Relaxed structures: P63/mmc Mg(0001) on Immm Nb3B4(101)

17 cells of Mg(0001) on 6 of Nb3B4(101), with [5-720] along [1-5-1]; the film is strained by +2.8% and −4.5% in the plane and +0.4% along its normal. The learned potential PET-MAD placed the film on the substrate, for up to three pairs of terminations. DFT then relaxed up to 6 Å on each side of the interface, with the rest of the substrate held and the rest of the film rigid, and the same atoms of each slab alone.

The interface (B96Mg85Nb72), relaxed in r2SCAN+rVV10:
253
Lattice="8.2455 7.2079 0 -11.5438 7.2079 0 0 0 38.4" pbc="T T F"
Nb 0.002 0.024 7.402
Nb -8.244 7.232 7.402
Nb -4.945 7.232 7.402
Nb -1.647 7.232 7.402
Nb 1.651 7.232 7.402
Nb 4.949 7.232 7.402
B -1.648 1.546 7.829
B 1.65 1.546 7.829
B -6.595 8.754 7.829
B -3.297 8.754 7.829
B 0.001 8.754 7.829
B 3.299 8.754 7.829
B -4.947 3.254 8.205
B -1.649 3.254 8.205
B 1.649 3.254 8.205
B -6.596 10.462 8.205
B -3.298 10.462 8.205
B 0 10.462 8.205
Nb -6.596 4.931 8.448
Nb -3.298 4.931 8.448
Nb 0 4.93 8.448
Nb 3.299 4.93 8.448
Nb -4.947 12.138 8.448
Nb -1.649 12.138 8.448
B -9.894 7.452 9.063
B -6.596 7.452 9.063
B -3.297 7.452 9.063
B 0.001 7.451 9.063
B 3.299 7.451 9.063
B 6.597 7.451 9.063
Nb -3.298 2.08 9.461
Nb 0 2.08 9.461
Nb -8.245 9.288 9.461
Nb -4.947 9.288 9.461
Nb -1.649 9.288 9.461
Nb 1.649 9.288 9.461
B -4.947 3.9 9.866
B -1.649 3.9 9.866
B 1.649 3.9 9.866
B -6.597 11.108 9.866
B -3.298 11.108 9.866
B 0 11.108 9.866
Nb -8.245 6.373 10.375
Nb -4.947 6.373 10.375
Nb -1.649 6.373 10.375
Nb 1.649 6.373 10.375
Nb 4.947 6.373 10.375
Nb -3.298 13.581 10.375
B -9.895 8.038 10.803
B -6.597 8.038 10.803
B -3.299 8.038 10.803
B -0.001 8.038 10.803
B 3.297 8.038 10.803
B 6.596 8.038 10.803
B -1.649 2.599 11.199
B 1.649 2.599 11.199
B -6.596 9.806 11.199
B -3.298 9.806 11.199
B 0 9.806 11.199
B 3.298 9.806 11.199
Nb -6.596 4.254 11.552
Nb -3.298 4.254 11.552
Nb 0 4.254 11.552
Nb 3.298 4.254 11.552
Nb -4.947 11.461 11.552
Nb -1.649 11.461 11.552
B -9.894 6.755 12.11
B -6.596 6.755 12.11
B -3.298 6.755 12.11
B 0 6.755 12.11
B 3.298 6.755 12.11
B 6.597 6.755 12.11
Nb 0.001 1.365 12.52
Nb -8.244 8.573 12.52
Nb -4.946 8.573 12.52
Nb -1.648 8.573 12.52
Nb 1.65 8.573 12.52
Nb 4.949 8.573 12.52
B -4.947 3.188 12.918
B -1.649 3.188 12.918
B 1.649 3.188 12.918
B -6.596 10.396 12.918
B -3.298 10.396 12.918
B 0 10.396 12.918
Nb -8.246 5.694 13.477
Nb -4.947 5.694 13.477
Nb -1.649 5.694 13.477
Nb 1.649 5.694 13.477
Nb 4.947 5.694 13.477
Nb -3.298 12.902 13.477
B -9.893 7.354 13.846
B -6.596 7.353 13.848
B -3.298 7.353 13.847
B 0 7.354 13.845
B 3.298 7.354 13.844
B 6.598 7.354 13.843
B -1.649 1.911 14.247
B 1.649 1.91 14.249
B -0.003 9.118 14.249
B 3.296 9.119 14.247
B -6.597 9.116 14.251
B -3.3 9.117 14.25
Nb -3.3 3.563 14.618
Nb 0 3.563 14.618
Nb 3.297 3.561 14.62
Nb -4.95 10.768 14.621
Nb -1.652 10.768 14.622
Nb 1.646 10.77 14.622
B -6.596 6.076 15.168
B -3.298 6.076 15.165
B 0 6.079 15.164
B 3.299 6.078 15.16
B 6.597 6.078 15.16
B -1.649 13.285 15.163
Nb 0 0.689 15.566
Nb -8.248 7.896 15.572
Nb -4.949 7.895 15.577
Nb -1.651 7.896 15.571
Nb 1.646 7.899 15.567
Nb 4.946 7.899 15.563
B -1.649 2.507 15.997
B 1.649 2.506 16.001
B -6.598 9.71 16.005
B -3.299 9.711 16.003
B -0.001 9.713 16.003
B 3.297 9.716 15.998
Nb -4.947 4.989 16.569
Nb -1.648 4.991 16.565
Nb 1.651 4.992 16.564
Nb 4.949 4.99 16.565
Nb -3.298 12.196 16.565
Nb 0 12.196 16.57
B -9.897 6.662 16.885
B -6.598 6.66 16.897
B -3.299 6.658 16.894
B -0.003 6.663 16.889
B 3.299 6.664 16.878
B 6.595 6.664 16.877
B -1.648 1.222 17.272
B -9.896 8.427 17.282
B -6.596 8.42 17.292
B -3.3 8.422 17.287
B -0.005 8.425 17.281
B 3.3 8.429 17.268
Nb -3.297 2.893 17.74
Nb 0.003 2.894 17.741
Nb 3.298 2.888 17.744
Nb -4.949 10.092 17.743
Nb -1.653 10.092 17.745
Nb 1.648 10.098 17.748
B -6.597 5.425 18.213
B -3.298 5.418 18.201
B 0.001 5.434 18.202
B 3.299 5.438 18.199
B -4.949 12.645 18.196
B -1.654 12.64 18.201
Nb -0.006 0.019 18.511
Nb -8.256 7.222 18.524
Nb -4.939 7.217 18.54
Nb -1.657 7.222 18.534
Nb 1.656 7.232 18.51
Nb 4.949 7.231 18.506
B -1.644 1.713 18.956
B 1.645 1.708 18.971
B -6.6 8.911 18.98
B -3.304 8.918 18.97
B -0.001 8.909 18.971
B 3.306 8.918 18.951
Mg -4.932 4.414 19.741
Mg -1.633 4.407 19.711
Mg 1.645 4.413 19.704
Mg 4.942 4.399 19.695
Mg -3.313 11.606 19.697
Mg -0.012 11.609 19.719
Mg 4.983 9.229 20.736
Mg -4.968 9.305 20.747
Mg 1.692 9.262 20.741
Mg 0.002 2.06 20.755
Mg 6.583 6.64 20.844
Mg 3.308 6.659 20.842
Mg -8.275 9.312 20.759
Mg -1.665 9.294 20.756
Mg -9.943 6.675 20.866
Mg -6.658 6.723 20.892
Mg 0.04 6.732 20.856
Mg -3.242 6.674 21.057
Mg -2.183 11.297 23.005
Mg -5.206 11.547 23
Mg 3.316 4.586 23.073
Mg 0.785 10.803 23.126
Mg -4.483 3.113 23.198
Mg 0.26 4.973 23.202
Mg 1.62 2.128 23.342
Mg -1.507 2.557 23.295
Mg 4.999 7.262 23.338
Mg 1.987 7.652 23.35
Mg -6.806 8.967 23.349
Mg -5.341 6.041 23.378
Mg -8.501 6.492 23.386
Mg -0.946 8.042 23.382
Mg -3.799 8.692 23.39
Mg -3.429 14.115 23.368
Mg -0.113 1.414 25.869
Mg 1.633 3.958 25.869
Mg -1.374 4.382 25.869
Mg -4.381 4.806 25.869
Mg -7.388 5.23 25.869
Mg 6.387 6.078 25.869
Mg 3.379 6.502 25.869
Mg 0.372 6.926 25.869
Mg -2.635 7.35 25.869
Mg -5.642 7.774 25.869
Mg -8.649 8.198 25.869
Mg 5.125 9.046 25.869
Mg 2.118 9.47 25.869
Mg -0.889 9.894 25.869
Mg -3.896 10.318 25.869
Mg -6.903 10.742 25.869
Mg -2.15 12.861 25.869
Mg 1.602 2.2 28.46
Mg -1.405 2.624 28.46
Mg -4.413 3.048 28.46
Mg 3.348 4.744 28.46
Mg 0.341 5.168 28.46
Mg -2.666 5.592 28.46
Mg -5.674 6.016 28.46
Mg -8.681 6.44 28.46
Mg 5.094 7.288 28.46
Mg 2.087 7.712 28.46
Mg -0.92 8.136 28.46
Mg -3.927 8.56 28.46
Mg -6.935 8.984 28.46
Mg 0.826 10.68 28.46
Mg -2.181 11.104 28.46
Mg -5.189 11.528 28.46
Mg -3.442 14.072 28.46
Mg -0.127 1.409 31.08
Mg 1.619 3.953 31.08
Mg -1.388 4.377 31.08
Mg -4.395 4.801 31.08
Mg -7.403 5.225 31.08
Mg 6.372 6.073 31.08
Mg 3.365 6.497 31.08
Mg 0.358 6.921 31.08
Mg -2.649 7.345 31.08
Mg -5.656 7.769 31.08
Mg -8.664 8.193 31.08
Mg 5.111 9.04 31.08
Mg 2.104 9.464 31.08
Mg -0.903 9.889 31.08
Mg -3.91 10.312 31.08
Mg -6.918 10.736 31.08
Mg -2.164 12.856 31.08

The strained slab of P63/mmc Mg(0001) alone (Mg85), relaxed in r2SCAN+rVV10:
85
Lattice="8.2455 7.2079 0 -11.5438 7.2079 0 0 0 24" pbc="T T F"
Mg -0.158 1.382 6.796
Mg 1.588 3.928 6.79
Mg -1.419 4.355 6.786
Mg -4.425 4.776 6.792
Mg -7.435 5.201 6.781
Mg 6.338 6.049 6.793
Mg 3.331 6.475 6.794
Mg 0.325 6.9 6.787
Mg -2.68 7.318 6.788
Mg -5.688 7.739 6.793
Mg -8.695 8.168 6.786
Mg 5.08 9.017 6.792
Mg 2.074 9.439 6.793
Mg -0.936 9.865 6.789
Mg -3.944 10.286 6.796
Mg -6.95 10.711 6.789
Mg -2.197 12.832 6.784
Mg 1.588 2.182 9.41
Mg -1.419 2.609 9.409
Mg -4.425 3.033 9.414
Mg 3.334 4.725 9.411
Mg 0.328 5.152 9.409
Mg -2.678 5.577 9.412
Mg -5.688 5.999 9.416
Mg -8.695 6.423 9.408
Mg 5.079 7.272 9.413
Mg 2.073 7.696 9.414
Mg -0.935 8.12 9.41
Mg -3.942 8.542 9.41
Mg -6.95 8.966 9.409
Mg 0.812 10.665 9.409
Mg -2.197 11.089 9.414
Mg -5.205 11.509 9.412
Mg -3.459 14.052 9.414
Mg -0.142 1.393 12.008
Mg 1.604 3.937 12.008
Mg -1.404 4.361 12.008
Mg -4.411 4.785 12.008
Mg -7.418 5.209 12.008
Mg 6.357 6.057 12.008
Mg 3.35 6.481 12.008
Mg 0.342 6.905 12.008
Mg -2.665 7.329 12.008
Mg -5.672 7.753 12.008
Mg -8.679 8.177 12.008
Mg 5.096 9.025 12.008
Mg 2.089 9.449 12.008
Mg -0.919 9.873 12.008
Mg -3.926 10.297 12.008
Mg -6.933 10.721 12.008
Mg -2.18 12.841 12.008
Mg 1.572 2.18 14.599
Mg -1.435 2.604 14.599
Mg -4.442 3.028 14.599
Mg 3.318 4.724 14.599
Mg 0.311 5.148 14.599
Mg -2.696 5.572 14.599
Mg -5.703 5.996 14.599
Mg -8.71 6.42 14.599
Mg 5.064 7.268 14.599
Mg 2.057 7.692 14.599
Mg -0.95 8.116 14.599
Mg -3.957 8.54 14.599
Mg -6.964 8.964 14.599
Mg 0.796 10.66 14.599
Mg -2.211 11.084 14.599
Mg -5.218 11.508 14.599
Mg -3.472 14.052 14.599
Mg -0.157 1.388 17.219
Mg 1.589 3.932 17.219
Mg -1.418 4.356 17.219
Mg -4.425 4.78 17.219
Mg -7.432 5.204 17.219
Mg 6.343 6.052 17.219
Mg 3.336 6.476 17.219
Mg 0.328 6.9 17.219
Mg -2.679 7.324 17.219
Mg -5.686 7.748 17.219
Mg -8.693 8.172 17.219
Mg 5.082 9.02 17.219
Mg 2.074 9.444 17.219
Mg -0.933 9.868 17.219
Mg -3.94 10.292 17.219
Mg -6.947 10.716 17.219
Mg -2.194 12.836 17.219

The interface (B96Mg85Nb72), relaxed in r2SCAN+rVV10:
253
Lattice="8.2455 7.2079 0 -11.5438 7.2079 0 0 0 38.4" pbc="T T F"
B -1.648 1.125 7.296
B -9.893 8.333 7.296
B -6.595 8.333 7.296
B -3.297 8.333 7.296
B 0.001 8.333 7.296
B 3.3 8.333 7.296
Nb -3.302 2.786 7.627
Nb -0.003 2.786 7.627
Nb -8.249 9.994 7.627
Nb -4.951 9.994 7.627
Nb -1.653 9.994 7.627
Nb 1.646 9.994 7.627
B -4.949 4.507 8.059
B -1.651 4.507 8.059
B 1.647 4.507 8.059
B 4.946 4.507 8.059
B -3.3 11.714 8.059
B -0.002 11.714 8.059
Nb -8.246 7.087 8.357
Nb -4.948 7.087 8.357
Nb -1.65 7.087 8.357
Nb 1.648 7.087 8.357
Nb 4.947 7.087 8.357
Nb -3.299 14.295 8.357
B -1.651 1.56 8.943
B 1.648 1.56 8.943
B -6.598 8.768 8.943
B -3.3 8.768 8.943
B -0.001 8.768 8.943
B 3.297 8.768 8.943
B -4.948 3.3 9.328
B -1.65 3.3 9.328
B 1.648 3.3 9.328
B -6.597 10.508 9.328
B -3.299 10.508 9.328
B -0.001 10.508 9.328
Nb -6.596 4.977 9.626
Nb -3.298 4.977 9.626
Nb 0 4.977 9.626
Nb 3.298 4.977 9.626
Nb -4.947 12.185 9.626
Nb -1.649 12.185 9.626
B -9.894 7.439 10.167
B -6.596 7.439 10.167
B -3.298 7.439 10.167
B 0 7.439 10.167
B 3.298 7.439 10.167
B 6.597 7.439 10.167
Nb 0 2.042 10.606
Nb -8.246 9.25 10.606
Nb -4.948 9.25 10.606
Nb -1.649 9.25 10.606
Nb 1.649 9.25 10.606
Nb 4.947 9.25 10.606
B -4.949 3.883 11.038
B -1.65 3.883 11.038
B 1.648 3.883 11.038
B -6.598 11.091 11.038
B -3.3 11.091 11.038
B -0.001 11.091 11.038
Nb -8.246 6.397 11.556
Nb -4.947 6.397 11.556
Nb -1.649 6.397 11.556
Nb 1.649 6.397 11.556
Nb 4.947 6.397 11.556
Nb -3.298 13.604 11.556
B -9.896 8.037 11.936
B -6.597 8.037 11.936
B -3.299 8.037 11.936
B -0.001 8.037 11.936
B 3.297 8.037 11.936
B 6.595 8.037 11.936
B -1.649 2.594 12.34
B 1.649 2.594 12.34
B -6.597 9.802 12.34
B -3.299 9.801 12.34
B 0 9.801 12.34
B 3.298 9.801 12.34
Nb -6.596 4.252 12.7
Nb -3.298 4.252 12.7
Nb 0 4.252 12.7
Nb 3.298 4.252 12.7
Nb -4.947 11.46 12.7
Nb -1.649 11.46 12.7
B -9.895 6.758 13.26
B -6.596 6.758 13.26
B -3.298 6.758 13.26
B 0 6.757 13.26
B 3.298 6.757 13.26
B 6.596 6.757 13.26
Nb 0.001 1.371 13.656
Nb -8.245 8.579 13.658
Nb -4.948 8.579 13.659
Nb -1.65 8.579 13.657
Nb 1.649 8.579 13.658
Nb 4.948 8.58 13.655
B -4.948 3.18 14.069
B -1.65 3.182 14.067
B 1.651 3.181 14.065
B -6.594 10.389 14.069
B -3.297 10.389 14.072
B -0.001 10.387 14.07
Nb -8.245 5.685 14.641
Nb -4.949 5.686 14.64
Nb -1.652 5.687 14.64
Nb 1.649 5.69 14.634
Nb 4.951 5.687 14.637
Nb -3.296 12.895 14.639
B -9.89 7.338 14.987
B -6.596 7.339 14.989
B -3.302 7.34 14.99
B -0.001 7.34 14.989
B 3.301 7.341 14.985
B 6.603 7.341 14.984
B -1.646 1.905 15.374
B 1.652 1.902 15.37
B -6.595 9.111 15.38
B -3.3 9.111 15.381
B -0.002 9.106 15.378
B 3.299 9.107 15.375
Nb -3.299 3.577 15.771
Nb 0.003 3.581 15.765
Nb 3.301 3.581 15.766
Nb -4.943 10.787 15.775
Nb -1.647 10.786 15.777
Nb 1.648 10.778 15.777
B -0.003 6.048 16.349
B 3.308 6.05 16.344
B -6.595 6.045 16.355
B -3.302 6.04 16.359
B 6.605 6.041 16.354
B -1.642 13.248 16.359
Nb 0.009 0.664 16.699
Nb -8.242 7.87 16.706
Nb -4.951 7.87 16.707
Nb -1.66 7.869 16.7
Nb 1.65 7.857 16.729
Nb 4.96 7.87 16.69
B -1.647 2.491 17.098
B 1.655 2.486 17.089
B -6.602 9.695 17.107
B -3.297 9.693 17.112
B -0.005 9.682 17.097
B 3.3 9.682 17.091
Nb 1.656 4.992 17.728
Nb -4.955 4.984 17.782
Nb -1.641 5.01 17.796
Nb 4.946 5.014 17.786
Nb -3.293 12.204 17.784
Nb 0.014 12.191 17.787
B -9.884 6.712 18.03
B -6.594 6.711 18.029
B -3.307 6.708 18.03
B 0.001 6.708 18.026
B 3.309 6.71 18.018
B 6.613 6.716 18.019
B -1.629 1.218 18.363
B -9.889 8.421 18.365
B -6.607 8.42 18.377
B -3.313 8.415 18.38
B -0.006 8.395 18.363
B 3.308 8.395 18.362
Nb -3.31 2.776 18.695
Nb 0.016 2.809 18.688
Nb -8.259 10.023 18.703
Nb -4.951 10.003 18.711
Nb -1.632 9.982 18.719
Nb 1.649 9.952 18.699
Mg 0.022 0.126 19.813
Mg -8.243 7.324 19.836
Mg -4.973 7.316 19.842
Mg -1.688 7.328 19.792
Mg 5.008 7.332 19.758
Mg 0.105 5.17 20.43
Mg -3.267 4.939 20.54
Mg 3.248 5.177 20.492
Mg -6.528 4.871 20.579
Mg -4.953 12.212 20.583
Mg -1.6 12.157 20.59
Mg 3.325 9.418 21.045
Mg -1.603 2.463 21.054
Mg 1.614 2.502 21.094
Mg -0.008 9.475 21.088
Mg -3.341 9.63 21.102
Mg -6.674 9.686 21.087
Mg -7.452 6.251 23.148
Mg -10.429 6.725 23.087
Mg 6.364 7.074 23.051
Mg -1.394 5.217 23.24
Mg -4.46 5.723 23.245
Mg 1.663 4.819 23.333
Mg 3.398 7.335 23.308
Mg 4.673 4.502 23.409
Mg 0.455 7.665 23.396
Mg -2.462 8.104 23.399
Mg 1.957 10.397 23.448
Mg -3.22 2.782 23.491
Mg -5.433 8.636 23.463
Mg -8.501 9.11 23.53
Mg -1.016 10.876 23.479
Mg -3.925 11.361 23.484
Mg -0.089 2.333 23.56
Mg -0.146 0.558 25.995
Mg 1.6 3.102 25.995
Mg -1.407 3.526 25.995
Mg -4.414 3.95 25.995
Mg 3.346 5.646 25.995
Mg 0.339 6.07 25.995
Mg -2.668 6.494 25.995
Mg -5.675 6.918 25.995
Mg -8.683 7.342 25.995
Mg 5.092 8.19 25.995
Mg 2.085 8.614 25.995
Mg -0.922 9.038 25.995
Mg -3.929 9.462 25.995
Mg -6.936 9.886 25.995
Mg 0.824 11.582 25.995
Mg -2.183 12.006 25.995
Mg -5.19 12.43 25.995
Mg -0.115 2.315 28.586
Mg -3.122 2.739 28.586
Mg 4.639 4.435 28.586
Mg 1.631 4.859 28.586
Mg -1.376 5.283 28.586
Mg -4.383 5.707 28.586
Mg -7.39 6.131 28.586
Mg -10.397 6.555 28.586
Mg 6.385 6.979 28.586
Mg 3.378 7.403 28.586
Mg 0.37 7.827 28.586
Mg -2.637 8.251 28.586
Mg -5.644 8.675 28.586
Mg -8.651 9.099 28.586
Mg 2.116 10.371 28.586
Mg -0.891 10.795 28.586
Mg -3.898 11.219 28.586
Mg -0.132 0.563 31.206
Mg 1.614 3.107 31.206
Mg -1.393 3.531 31.206
Mg -4.4 3.955 31.206
Mg 3.361 5.651 31.206
Mg 0.353 6.075 31.206
Mg -2.654 6.499 31.206
Mg -5.661 6.923 31.206
Mg -8.668 7.347 31.206
Mg 5.107 8.195 31.206
Mg 2.099 8.619 31.206
Mg -0.908 9.043 31.206
Mg -3.915 9.467 31.206
Mg -6.922 9.891 31.206
Mg 0.838 11.587 31.206
Mg -2.169 12.011 31.206
Mg -5.176 12.435 31.206

The interface (B96Mg85Nb72), relaxed in r2SCAN+rVV10:
253
Lattice="8.2455 7.2079 0 -11.5438 7.2079 0 0 0 38.4" pbc="T T F"
B -4.945 3.39 7.342
B -1.647 3.39 7.342
B 1.651 3.39 7.342
B -6.594 10.598 7.342
B -3.296 10.598 7.342
B 0.002 10.598 7.342
Nb -6.596 4.859 7.566
Nb -3.297 4.859 7.566
Nb 0.001 4.859 7.566
Nb 3.299 4.859 7.566
Nb -4.947 12.067 7.566
Nb -1.648 12.067 7.566
B -9.894 7.45 8.228
B -6.596 7.45 8.228
B -3.298 7.45 8.228
B 0 7.45 8.228
B 3.298 7.45 8.228
B 6.597 7.45 8.228
Nb -0.001 2.048 8.473
Nb -8.247 9.256 8.473
Nb -4.949 9.256 8.473
Nb -1.65 9.256 8.473
Nb 1.648 9.256 8.473
Nb 4.946 9.256 8.473
B -4.948 3.909 8.977
B -1.65 3.909 8.977
B 1.648 3.909 8.977
B -6.598 11.116 8.977
B -3.299 11.116 8.977
B -0.001 11.116 8.977
Nb -8.246 6.392 9.434
Nb -4.948 6.392 9.434
Nb -1.65 6.392 9.434
Nb 1.648 6.392 9.434
Nb 4.947 6.392 9.434
Nb -3.299 13.6 9.434
B -9.896 8.052 9.864
B -6.597 8.052 9.864
B -3.299 8.052 9.864
B -0.001 8.052 9.864
B 3.297 8.052 9.864
B 6.596 8.052 9.864
B -1.65 2.592 10.242
B 1.649 2.592 10.242
B -6.597 9.8 10.242
B -3.299 9.8 10.242
B -0.001 9.8 10.242
B 3.298 9.8 10.242
Nb -6.597 4.257 10.608
Nb -3.299 4.257 10.608
Nb -0.001 4.257 10.608
Nb 3.298 4.257 10.608
Nb -4.948 11.464 10.608
Nb -1.65 11.464 10.608
B -9.895 6.762 11.188
B -6.597 6.762 11.188
B -3.299 6.762 11.188
B 0 6.762 11.188
B 3.298 6.762 11.188
B 6.596 6.762 11.188
Nb 0.001 1.364 11.582
Nb -8.245 8.572 11.582
Nb -4.947 8.572 11.582
Nb -1.649 8.572 11.582
Nb 1.65 8.572 11.582
Nb 4.948 8.572 11.582
B -4.948 3.182 11.989
B -1.65 3.181 11.989
B 1.648 3.181 11.989
B -6.598 10.389 11.989
B -3.299 10.389 11.989
B -0.001 10.389 11.989
Nb -8.246 5.694 12.544
Nb -4.947 5.694 12.544
Nb -1.649 5.694 12.544
Nb 1.649 5.694 12.544
Nb 4.947 5.694 12.544
Nb -3.298 12.902 12.544
B -9.895 7.354 12.914
B -6.596 7.354 12.914
B -3.298 7.353 12.914
B 0 7.353 12.914
B 3.298 7.353 12.914
B 6.596 7.353 12.914
B -1.649 1.908 13.307
B 1.649 1.908 13.307
B -6.596 9.116 13.307
B -3.298 9.116 13.307
B 0 9.116 13.307
B 3.298 9.115 13.307
Nb -3.296 3.567 13.675
Nb -0.001 3.568 13.677
Nb 3.295 3.569 13.674
Nb -4.95 10.779 13.667
Nb -1.648 10.781 13.663
Nb 1.655 10.778 13.669
B -6.594 6.081 14.237
B -3.294 6.078 14.235
B 0 6.074 14.239
B 3.3 6.075 14.243
B 6.596 6.077 14.244
B -1.648 13.288 14.242
Nb -0.002 0.687 14.649
Nb -8.249 7.896 14.645
Nb -4.949 7.898 14.633
Nb -1.65 7.895 14.629
Nb 1.655 7.893 14.636
Nb 4.951 7.892 14.651
B -1.651 2.494 15.04
B 1.641 2.494 15.038
B -6.604 9.704 15.027
B -3.299 9.707 15.012
B 0.006 9.704 15.012
B 3.307 9.698 15.035
Nb -4.941 5.022 15.608
Nb -1.65 5.016 15.619
Nb 1.645 5.014 15.617
Nb 4.948 5.011 15.615
Nb -3.294 12.223 15.608
Nb 0.007 12.226 15.602
B -9.89 6.674 16.006
B -6.594 6.681 15.995
B -3.298 6.686 15.984
B -0.007 6.678 15.987
B 3.304 6.674 16.002
B 6.6 6.67 16.009
B -3.299 8.432 16.343
B 0.004 8.428 16.34
B -1.65 1.215 16.404
B -9.902 8.424 16.394
B -6.603 8.428 16.373
B 3.306 8.424 16.402
Nb -4.957 10.092 16.74
Nb -1.644 10.097 16.724
Nb 1.664 10.091 16.74
Nb -3.301 2.881 16.769
Nb -0.022 2.89 16.775
Nb 3.278 2.88 16.765
B -6.585 5.37 17.276
B -3.281 5.392 17.279
B -0.008 5.382 17.302
B 3.309 5.351 17.287
B -4.939 12.544 17.292
B -1.63 12.551 17.285
Nb -4.94 7.226 17.736
Nb -1.652 7.237 17.73
Nb 1.639 7.197 17.702
Nb -3.288 14.386 17.739
Nb -8.23 7.194 17.751
Nb 4.948 7.185 17.754
B -3.298 9.077 17.933
B 0.005 9.078 17.932
B -1.675 1.841 18.048
B 1.609 1.848 18.025
B -6.611 9.064 17.989
B 3.274 9.054 18.064
Nb -4.928 4.35 18.577
Nb 1.651 4.354 18.631
Nb -3.266 11.502 18.616
Nb 0.036 11.503 18.601
Nb -1.648 4.394 18.687
Nb -6.583 11.51 18.651
B -6.569 5.864 18.943
B -3.318 5.919 18.931
B 3.328 5.855 18.944
B 6.651 5.812 18.955
B -0.008 5.962 18.959
B -1.6 13.02 18.955
Mg -0.266 2.159 19.937
Mg -3.353 2.304 19.871
Mg -0.153 8.517 20.147
Mg -8.96 9.129 20.125
Mg -3.263 8.789 20.2
Mg -6.184 8.783 20.276
Mg 2.67 7.621 20.442
Mg 5.484 6.793 20.736
Mg -3.007 13.757 20.726
Mg -4.912 6.12 20.827
Mg -8.075 6.321 20.767
Mg -1.945 6.337 20.828
Mg 1.727 10.662 20.905
Mg -1.576 11.12 21.012
Mg 3.48 4.527 21.084
Mg 0.488 4.942 21.094
Mg -4.826 11.328 21.068
Mg -2.083 3.673 22.441
Mg 4.304 8.393 23.134
Mg -0.963 0.713 23.182
Mg -9.488 7.434 23.245
Mg 1.292 8.701 23.205
Mg -1.69 9.05 23.196
Mg 0.925 3.137 23.331
Mg -6.457 7.007 23.33
Mg -4.665 9.443 23.327
Mg -7.629 9.865 23.324
Mg -5.058 4.098 23.37
Mg 2.507 5.843 23.437
Mg -3.444 6.613 23.439
Mg 0.093 11.683 23.393
Mg -3.006 12.098 23.427
Mg 5.497 5.334 23.451
Mg -0.481 6.17 23.511
Mg 2.127 2.007 25.922
Mg -0.88 2.431 25.922
Mg -3.888 2.855 25.922
Mg 3.873 4.551 25.922
Mg 0.866 4.975 25.922
Mg -2.142 5.399 25.922
Mg -5.149 5.823 25.922
Mg -8.156 6.247 25.922
Mg 5.619 7.095 25.922
Mg 2.612 7.519 25.922
Mg -0.395 7.943 25.922
Mg -3.403 8.367 25.922
Mg -6.41 8.791 25.922
Mg 1.351 10.487 25.922
Mg -1.657 10.911 25.922
Mg -4.664 11.335 25.922
Mg -2.918 13.879 25.922
Mg -0.912 0.673 28.513
Mg 0.834 3.217 28.513
Mg -2.173 3.641 28.513
Mg -5.18 4.066 28.513
Mg 5.588 5.337 28.513
Mg 2.58 5.761 28.513
Mg -0.427 6.185 28.513
Mg -3.434 6.609 28.513
Mg -6.441 7.033 28.513
Mg -9.448 7.457 28.513
Mg 4.327 8.305 28.513
Mg 1.319 8.729 28.513
Mg -1.688 9.153 28.513
Mg -4.695 9.577 28.513
Mg -7.702 10.001 28.513
Mg 0.058 11.697 28.513
Mg -2.949 12.121 28.513
Mg 2.112 2.002 31.133
Mg -0.895 2.426 31.133
Mg -3.902 2.85 31.133
Mg 3.859 4.546 31.133
Mg 0.851 4.97 31.133
Mg -2.156 5.394 31.133
Mg -5.163 5.818 31.133
Mg -8.17 6.242 31.133
Mg 5.605 7.09 31.133
Mg 2.598 7.514 31.133
Mg -0.41 7.938 31.133
Mg -3.417 8.362 31.133
Mg -6.424 8.786 31.133
Mg 1.336 10.482 31.133
Mg -1.671 10.906 31.133
Mg -4.678 11.33 31.133
Mg -2.932 13.874 31.133
